Relaxed structures from a DFT study of Mn on Ga's site at the Ga core of the 90° Shockley partial in GaAs (F-43m)

They can include metastable forms and reference structures, such as a clean host or a free molecule. Learned potentials proposed many of the starting structures, and made any amorphous part.

The defect in the dipole's cell (As288Ga287Mn, charge -1, net moment 5 μB), relaxed in r2SCAN:
576
Lattice="19.6274 -19.6999 0.0151 21.968 19.6999 -0.0305 0 0 16.0337" pbc="T T T"
As 20.429 -16.828 0.01
Ga 22.722 -15.998 0.009
As 15.682 -13.532 0.011
As 22.623 -13.54 0.007
Ga 18.005 -12.709 0.012
As 17.973 -10.251 0.009
As 10.986 -10.242 0.023
Ga 20.292 -9.434 0.006
As 20.329 -6.975 0.006
As 27.202 -6.988 -0.001
Ga 22.644 -6.151 0.002
Ga 29.505 -6.201 0.019
Ga 8.584 -6.062 0.023
Ga 15.707 -6.137 0.002
As 22.77 -3.69 0.001
As 29.562 -3.742 0.012
As 8.49 -3.624 0.029
Ga 3.806 -2.868 0.015
Ga 18.19 -2.874 0
Ga 25.086 -2.861 -0.007
As 18.532 -0.428 0
Ga 1.106 0.412 0.021
Ga 7.887 0.445 0.046
As 35.444 2.829 0.004
As 21.139 2.869 -0.005
Ga 16.63 3.738 -0.002
Ga 23.467 3.708 -0.007
Ga 37.758 3.712 -0.012
As 30.603 6.112 0.031
As 16.706 6.177 0.004
As 23.579 6.162 -0.002
Ga 18.998 6.986 -0.003
Ga 25.908 6.979 0.002
Ga 32.941 6.971 0.001
As 12.132 9.409 -0.014
As 19.02 9.434 0.003
As 25.944 9.437 -0.001
Ga 14.427 10.202 0.025
Ga 21.316 10.263 -0.006
Ga 28.27 10.266 0.012
As 21.277 12.718 -0.009
As 28.247 12.722 -0.004
Ga 16.686 13.462 -0.009
Ga 23.581 13.544 -0.011
As 23.466 15.999 -0.021
Ga 18.846 16.798 -0.019
As 3.443 -0.415 0.074
Ga 30.586 3.628 0.086
As 14.403 12.642 0.068
Ga 31.871 -3.015 0.216
Ga 13.863 0.584 0.254
As 32.427 -0.625 0.724
Ga 11.593 0.585 1.253
As 34.72 -0.615 1.743
As 12.311 -3.603 1.882
As 28.79 -0.471 1.949
Ga 24.325 0.429 1.932
As 10.965 2.923 1.891
Ga 8.702 7.01 1.943
As 16.981 -16.817 2.012
Ga 19.287 -15.987 2.015
As 19.172 -13.535 2.012
As 26.04 -13.497 1.991
Ga 14.475 -12.74 2.017
Ga 21.478 -12.715 2.009
As 14.471 -10.262 2.011
As 21.442 -10.26 2.007
As 28.305 -10.258 1.988
Ga 30.614 -9.511 2
Ga 9.822 -9.365 2.029
Ga 16.805 -9.432 2.016
Ga 23.742 -9.431 2.007
As 30.605 -7.082 2.008
As 16.848 -6.966 2.02
As 23.772 -6.979 2.005
As 9.844 -6.879 2.01
Ga 19.182 -6.152 2.013
Ga 26.075 -6.173 2.001
Ga 12.215 -6.049 1.972
As 5.003 -3.668 2.038
As 19.315 -3.692 2.017
As 26.17 -3.715 1.998
Ga 35.104 -3.034 2.008
Ga 21.646 -2.858 2.001
Ga 28.471 -2.929 2.013
Ga 7.327 -2.803 2.043
Ga 14.697 -2.845 2.009
As 21.973 -0.408 1.984
Ga 17.483 0.4 2.029
Ga 39.271 0.43 1.972
As 4.232 2.87 1.999
As 17.711 2.86 2.002
As 24.636 2.876 1.987
Ga 34.155 3.581 2.009
Ga 20.012 3.694 2.002
Ga 27.007 3.676 1.998
Ga 6.483 3.764 1.964
Ga 13.207 3.805 1.962
As 27.089 6.144 2.001
As 34.102 6.08 1.996
As 13.268 6.228 1.998
As 20.124 6.15 2.002
Ga 15.57 6.977 2.008
Ga 22.431 6.986 2.002
Ga 29.437 6.955 2.042
As 15.578 9.415 2.025
As 22.469 9.444 2.002
As 29.468 9.439 2.015
Ga 17.867 10.237 2.008
Ga 24.784 10.273 2.002
As 17.829 12.685 2.007
As 24.758 12.732 1.997
Ga 20.113 13.522 1.997
Ga 27.078 13.572 1.999
As 20 15.976 1.985
Ga 22.28 16.814 1.982
As 21.953 19.272 1.985
Ga 32.89 -6.304 2.115
As 15.199 -0.419 2.053
Ga 4.648 0.419 2.064
As 31.707 2.777 2.138
As 32.853 -3.872 2.239
As 7.021 -0.339 2.187
Ga 31.034 0.402 2.453
As 11.748 -0.37 3.607
Ga 11.238 -2.774 3.902
As 38.071 -0.431 3.914
Ga 27.645 0.41 3.904
Ga 35.691 0.417 3.881
Ga 9.857 3.797 3.915
As 9.843 6.231 3.94
As 20.437 -16.826 4.018
Ga 22.731 -15.998 4.02
As 15.678 -13.544 4.016
As 22.618 -13.546 4.014
Ga 18.002 -12.72 4.015
Ga 24.908 -12.718 4.009
As 10.985 -10.255 4.026
As 17.976 -10.262 4.014
As 24.865 -10.272 4.009
Ga 27.161 -9.479 3.997
Ga 13.316 -9.397 4.017
Ga 20.294 -9.441 4.012
As 20.334 -6.984 4.01
As 27.16 -7.044 4.005
As 13.344 -6.922 4.002
Ga 29.468 -6.334 4.011
Ga 22.644 -6.152 4.007
Ga 15.694 -6.116 4.029
Ga 8.685 -5.989 4.019
As 29.462 -3.918 4
As 36.233 -3.769 4.032
As 15.815 -3.653 4.048
As 22.766 -3.696 4.002
As 8.709 -3.486 4.016
Ga 3.772 -2.88 4.024
Ga 18.18 -2.855 4.027
Ga 25.077 -2.873 3.998
As 3.437 -0.424 4.017
As 25.348 -0.419 3.973
Ga 1.124 0.418 3.996
Ga 14.041 0.386 4.033
Ga 20.868 0.42 4.021
As 28.148 2.833 4.025
As 14.281 2.862 3.953
As 21.152 2.872 4.002
As 35.414 2.86 3.997
As 7.572 2.998 3.985
Ga 16.574 3.676 3.999
Ga 23.482 3.705 3.995
Ga 37.755 3.7 3.978
As 16.678 6.133 4.01
As 23.594 6.166 4
Ga 12.135 7.009 3.999
Ga 18.975 6.957 4.005
Ga 25.925 6.993 4.002
Ga 32.941 6.954 4.009
As 12.127 9.439 4.008
As 19.008 9.411 4.007
As 25.971 9.462 4.001
Ga 14.436 10.189 4.037
Ga 21.304 10.249 4.006
Ga 28.304 10.311 4.009
As 21.268 12.705 4.002
As 28.312 12.792 3.998
Ga 16.685 13.479 4.019
Ga 23.57 13.531 3.998
As 23.444 15.985 3.993
Ga 18.847 16.817 3.982
As 18.522 -0.408 4.072
Ga 30.568 3.618 4.133
As 30.597 6.103 4.074
As 14.42 12.62 4.079
Ga 31.67 -3.042 4.243
Ga 8.06 0.601 4.272
As 31.155 -0.637 4.769
Ga 10.305 0.584 5.308
As 28.853 -0.619 5.762
As 34.774 -0.479 5.928
Ga 39.247 0.418 5.929
As 10.935 2.913 5.897
As 16.958 -16.827 6.016
Ga 19.272 -15.999 6.02
As 19.162 -13.544 6.022
As 26.042 -13.506 6.024
Ga 14.514 -12.707 6.023
Ga 21.471 -12.726 6.02
As 21.434 -10.27 6.018
As 28.307 -10.261 6.001
As 14.494 -10.245 6.014
Ga 30.609 -9.488 6.029
Ga 9.823 -9.383 6.03
Ga 16.824 -9.428 6.019
Ga 23.734 -9.442 6.01
As 30.603 -7.056 6.038
As 16.868 -6.971 6.016
As 23.759 -6.992 6.012
As 9.833 -6.895 6.028
Ga 19.198 -6.155 6.016
Ga 26.062 -6.201 6.01
Ga 12.186 -6.053 6.011
As 26.132 -3.754 6.01
As 5.002 -3.696 6.015
As 19.336 -3.7 6.015
As 12.236 -3.567 6.017
Ga 28.428 -3.024 5.985
Ga 21.664 -2.863 6.012
Ga 35.076 -2.944 6.019
Ga 7.32 -2.816 6.002
As 21.989 -0.415 6.017
Ga 24.305 0.441 5.998
As 4.233 2.874 6.012
As 17.692 2.86 6.01
As 24.619 2.886 6.008
Ga 13.225 3.702 5.966
Ga 20.008 3.685 6.003
Ga 26.974 3.704 6.002
Ga 34.233 3.695 6.039
Ga 6.499 3.751 6.016
As 20.12 6.145 6.009
As 13.253 6.155 5.989
As 27.077 6.165 6.014
As 34.155 6.156 6.012
Ga 8.707 6.998 5.961
Ga 15.55 6.951 6.016
Ga 22.431 6.977 6.004
Ga 29.421 6.982 6.049
As 15.571 9.395 6.038
As 22.468 9.435 6.007
As 29.459 9.457 6.023
Ga 17.864 10.217 6.012
Ga 24.784 10.26 6.005
As 17.836 12.664 6.011
As 24.753 12.718 6
Ga 20.113 13.527 6.003
Ga 27.072 13.55 5.996
As 19.999 15.985 5.992
Ga 22.281 16.823 5.994
As 21.969 19.283 5.965
Ga 32.897 -6.293 6.092
Ga 14.65 -2.789 6.058
As 6.75 -0.405 6.088
Ga 4.471 0.408 6.052
Ga 17.317 0.413 6.068
As 32.865 -3.858 6.173
As 14.924 -0.335 6.189
As 31.907 2.827 6.153
Ga 32.549 0.446 6.46
As 10.2 -0.389 7.631
Ga 10.823 -2.777 7.917
As 25.509 -0.417 7.938
Ga 27.899 0.423 7.898
Ga 35.926 0.393 7.884
Ga 9.872 3.762 7.919
As 20.431 -16.828 8.026
Ga 22.724 -16 8.026
As 15.684 -13.538 8.029
As 22.623 -13.542 8.023
Ga 18.006 -12.714 8.029
Ga 24.905 -12.679 8.014
As 17.977 -10.256 8.026
As 10.984 -10.246 8.04
As 24.878 -10.235 8.015
Ga 13.321 -9.415 8.017
Ga 20.295 -9.437 8.023
Ga 27.182 -9.437 8.003
As 20.335 -6.979 8.023
As 27.202 -6.988 8.015
As 13.363 -6.945 7.995
Ga 22.648 -6.151 8.019
Ga 29.505 -6.202 8.035
Ga 8.605 -6.11 8.037
Ga 15.712 -6.142 8.019
As 36.222 -3.796 8.006
As 8.506 -3.655 8.037
As 15.843 -3.686 8.014
As 22.778 -3.691 8.017
As 29.562 -3.743 8.029
Ga 3.816 -2.867 8.033
Ga 18.199 -2.871 8.017
Ga 25.092 -2.86 8.01
As 18.532 -0.425 8.015
As 38.22 -0.437 7.966
Ga 1.104 0.412 8.037
Ga 20.851 0.421 8
As 35.443 2.829 8.021
As 7.627 2.875 7.997
As 21.14 2.871 8.012
As 28.185 2.862 7.983
As 14.354 2.992 8.005
Ga 16.635 3.743 8.015
Ga 23.469 3.71 8.01
Ga 37.758 3.708 8.006
As 30.602 6.112 8.049
As 9.838 6.199 7.959
As 16.707 6.181 8.021
As 23.581 6.165 8.014
Ga 12.136 6.972 7.99
Ga 19 6.988 8.014
Ga 25.911 6.982 8.019
Ga 32.941 6.967 8.018
As 12.131 9.406 8.003
As 19.021 9.436 8.019
As 25.948 9.441 8.016
Ga 14.426 10.2 8.042
Ga 21.318 10.264 8.011
Ga 28.276 10.269 8.029
As 21.28 12.719 8.008
As 28.251 12.732 8.013
Ga 16.684 13.461 8.008
Ga 23.584 13.544 8.006
As 23.473 16 7.996
Ga 18.842 16.798 7.998
As 3.444 -0.417 8.092
Ga 7.908 0.39 8.07
Ga 30.586 3.627 8.103
As 14.401 12.641 8.085
Ga 31.871 -3.015 8.232
Ga 13.882 0.607 8.284
As 32.426 -0.625 8.741
Ga 11.639 0.597 9.331
As 34.719 -0.615 9.761
As 12.249 -3.566 9.866
Ga 24.327 0.43 9.948
As 10.966 2.927 9.909
As 16.981 -16.819 10.029
Ga 19.287 -15.988 10.032
As 19.172 -13.536 10.03
As 26.043 -13.505 10.001
Ga 14.476 -12.746 10.032
Ga 21.478 -12.717 10.025
As 14.474 -10.269 10.025
As 21.443 -10.262 10.024
As 28.304 -10.256 10.002
Ga 30.614 -9.512 10.017
Ga 16.808 -9.437 10.03
Ga 23.743 -9.431 10.022
As 30.605 -7.082 10.024
As 16.853 -6.971 10.033
As 23.774 -6.979 10.022
As 9.834 -6.888 10.04
Ga 19.187 -6.155 10.027
Ga 26.077 -6.173 10.018
Ga 12.19 -6.048 9.965
As 5.029 -3.666 10.047
As 19.326 -3.695 10.027
As 26.171 -3.715 10.016
Ga 35.102 -3.034 10.026
Ga 21.655 -2.857 10.015
Ga 28.473 -2.93 10.03
Ga 14.693 -2.816 9.997
As 28.79 -0.471 9.966
As 21.975 -0.408 9.999
Ga 17.496 0.405 10.048
Ga 39.269 0.429 9.988
As 4.237 2.869 10.014
As 17.714 2.865 10.019
As 24.636 2.877 10.004
Ga 34.155 3.58 10.027
Ga 20.015 3.696 10.019
Ga 27.008 3.676 10.015
Ga 6.491 3.753 9.974
Ga 13.209 3.811 9.986
As 27.089 6.145 10.018
As 34.101 6.079 10.014
As 13.267 6.232 10.017
As 20.126 6.153 10.019
Ga 8.7 7.011 9.956
Ga 15.571 6.978 10.026
Ga 22.433 6.988 10.019
As 15.579 9.416 10.042
As 22.471 9.446 10.018
As 29.466 9.44 10.034
Ga 17.867 10.237 10.024
Ga 24.787 10.275 10.019
As 17.829 12.686 10.024
As 24.763 12.735 10.014
Ga 20.113 13.522 10.013
Ga 27.085 13.574 10.023
As 19.999 15.976 10
Ga 22.28 16.814 9.996
As 21.952 19.271 10
Ga 9.823 -9.377 10.05
Ga 32.889 -6.304 10.132
Ga 7.36 -2.795 10.098
As 15.207 -0.402 10.078
Ga 4.648 0.418 10.08
Ga 29.437 6.954 10.059
As 7.029 -0.339 10.216
As 31.707 2.776 10.155
As 32.852 -3.872 10.256
Ga 31.033 0.402 10.47
As 11.742 -0.359 11.667
As 38.072 -0.43 11.931
Ga 27.646 0.41 11.921
Ga 35.691 0.417 11.898
Ga 9.854 3.809 11.933
As 20.437 -16.826 12.034
Ga 22.73 -15.997 12.036
As 15.679 -13.544 12.033
As 22.618 -13.545 12.03
Ga 18.003 -12.719 12.031
Ga 24.908 -12.718 12.02
As 10.984 -10.253 12.049
As 17.976 -10.262 12.031
As 24.865 -10.272 12.023
Ga 27.161 -9.478 12.013
Ga 13.314 -9.389 12.018
Ga 20.294 -9.441 12.028
As 20.334 -6.984 12.027
As 27.16 -7.044 12.022
As 13.339 -6.911 11.996
Ga 29.468 -6.334 12.028
Ga 22.644 -6.152 12.023
Ga 15.692 -6.114 12.033
As 29.462 -3.918 12.018
As 36.233 -3.768 12.049
As 15.816 -3.651 12.032
As 22.767 -3.696 12.02
Ga 3.777 -2.879 12.036
Ga 18.182 -2.854 12.025
Ga 25.078 -2.873 12.015
Ga 11.24 -2.767 11.952
As 3.435 -0.423 12.03
As 25.348 -0.419 11.99
Ga 1.123 0.419 12.009
Ga 20.872 0.42 12.038
As 28.148 2.833 12.042
As 14.283 2.864 11.973
As 21.154 2.872 12.019
As 35.415 2.86 12.014
As 7.569 3.006 12.004
Ga 16.576 3.677 12.018
Ga 23.483 3.706 12.012
Ga 37.755 3.7 11.996
As 16.679 6.134 12.028
As 9.841 6.24 11.953
As 23.595 6.167 12.017
Ga 12.134 7.013 12.018
Ga 18.976 6.958 12.022
Ga 25.925 6.994 12.019
Ga 32.942 6.956 12.028
As 12.128 9.442 12.025
As 19.008 9.411 12.023
As 25.971 9.463 12.019
Ga 21.305 10.25 12.022
Ga 28.304 10.312 12.031
As 21.269 12.705 12.017
As 28.312 12.793 12.021
Ga 16.686 13.48 12.036
Ga 23.571 13.532 12.014
As 23.447 15.986 12.002
Ga 18.848 16.817 11.997
Ga 8.686 -5.986 12.059
As 8.712 -3.484 12.069
As 18.529 -0.409 12.089
Ga 14.043 0.387 12.067
As 30.597 6.104 12.091
Ga 14.436 10.191 12.054
As 14.42 12.621 12.095
Ga 30.569 3.619 12.15
Ga 31.67 -3.042 12.261
Ga 8.068 0.612 12.302
As 31.155 -0.637 12.787
Ga 10.294 0.617 13.369
As 28.852 -0.619 13.779
As 34.775 -0.479 13.946
Ga 39.249 0.418 13.946
As 10.937 2.944 13.911
As 16.959 -16.826 14.034
Ga 19.273 -15.998 14.037
As 19.162 -13.543 14.039
As 26.039 -13.494 14.038
Ga 14.512 -12.699 14.037
Ga 21.471 -12.724 14.036
As 21.433 -10.268 14.035
As 28.308 -10.259 14.018
As 14.49 -10.235 14.024
Ga 30.609 -9.486 14.046
Ga 16.821 -9.423 14.032
Ga 23.734 -9.442 14.026
As 16.861 -6.966 14.028
As 23.758 -6.992 14.03
Ga 19.192 -6.152 14.029
Ga 26.061 -6.202 14.028
Ga 12.203 -6.026 14.012
As 26.13 -3.755 14.028
As 4.987 -3.695 14.027
As 19.326 -3.697 14.026
As 12.285 -3.568 14.018
Ga 28.427 -3.024 14.003
Ga 21.656 -2.864 14.026
Ga 35.077 -2.943 14.036
Ga 14.655 -2.813 14.045
As 21.989 -0.416 14.034
Ga 24.304 0.441 14.015
As 4.228 2.877 14.028
As 17.693 2.858 14.027
As 24.619 2.886 14.025
Ga 13.229 3.711 13.986
Ga 20.007 3.684 14.02
Ga 26.975 3.705 14.019
Ga 6.488 3.767 14.028
As 20.12 6.144 14.025
As 13.257 6.162 14.007
As 27.078 6.165 14.031
As 34.156 6.158 14.03
Ga 8.707 7.001 13.979
Ga 15.552 6.955 14.033
Ga 22.43 6.976 14.021
As 22.466 9.434 14.023
As 29.462 9.459 14.042
Ga 17.866 10.218 14.028
Ga 24.782 10.26 14.023
As 17.837 12.665 14.027
As 24.749 12.717 14.017
Ga 20.114 13.528 14.019
Ga 27.067 13.552 14.02
As 20.001 15.986 14.006
Ga 22.284 16.824 14.007
As 21.971 19.284 13.981
Ga 9.823 -9.366 14.053
As 30.603 -7.054 14.056
As 9.842 -6.879 14.06
Ga 32.898 -6.292 14.109
Ga 7.299 -2.816 14.062
As 6.74 -0.397 14.105
Ga 4.468 0.411 14.065
Ga 17.319 0.409 14.085
Ga 34.234 3.696 14.056
Ga 29.422 6.984 14.067
As 15.573 9.398 14.055
As 32.866 -3.857 14.19
As 14.937 -0.354 14.205
As 31.908 2.828 14.17
Ga 32.549 0.446 14.477
As 10.112 -0.38 15.632
Ga 27.898 0.423 15.915
Ga 35.928 0.393 15.901
Ga 9.869 3.768 15.939
Ga 24.904 -12.677 16.033
As 24.878 -10.233 16.033
Ga 13.322 -9.404 16.032
Ga 27.182 -9.437 16.022
As 13.361 -6.94 16.009
As 36.225 -3.795 16.022
As 15.84 -3.684 16.03
Mn 10.866 -2.757 15.966
As 25.507 -0.418 15.955
As 38.222 -0.437 15.983
Ga 20.848 0.419 16.017
As 7.609 2.912 16.014
As 28.185 2.862 16
As 14.352 2.977 16.02
As 9.838 6.205 15.977
Ga 12.136 6.976 16.008
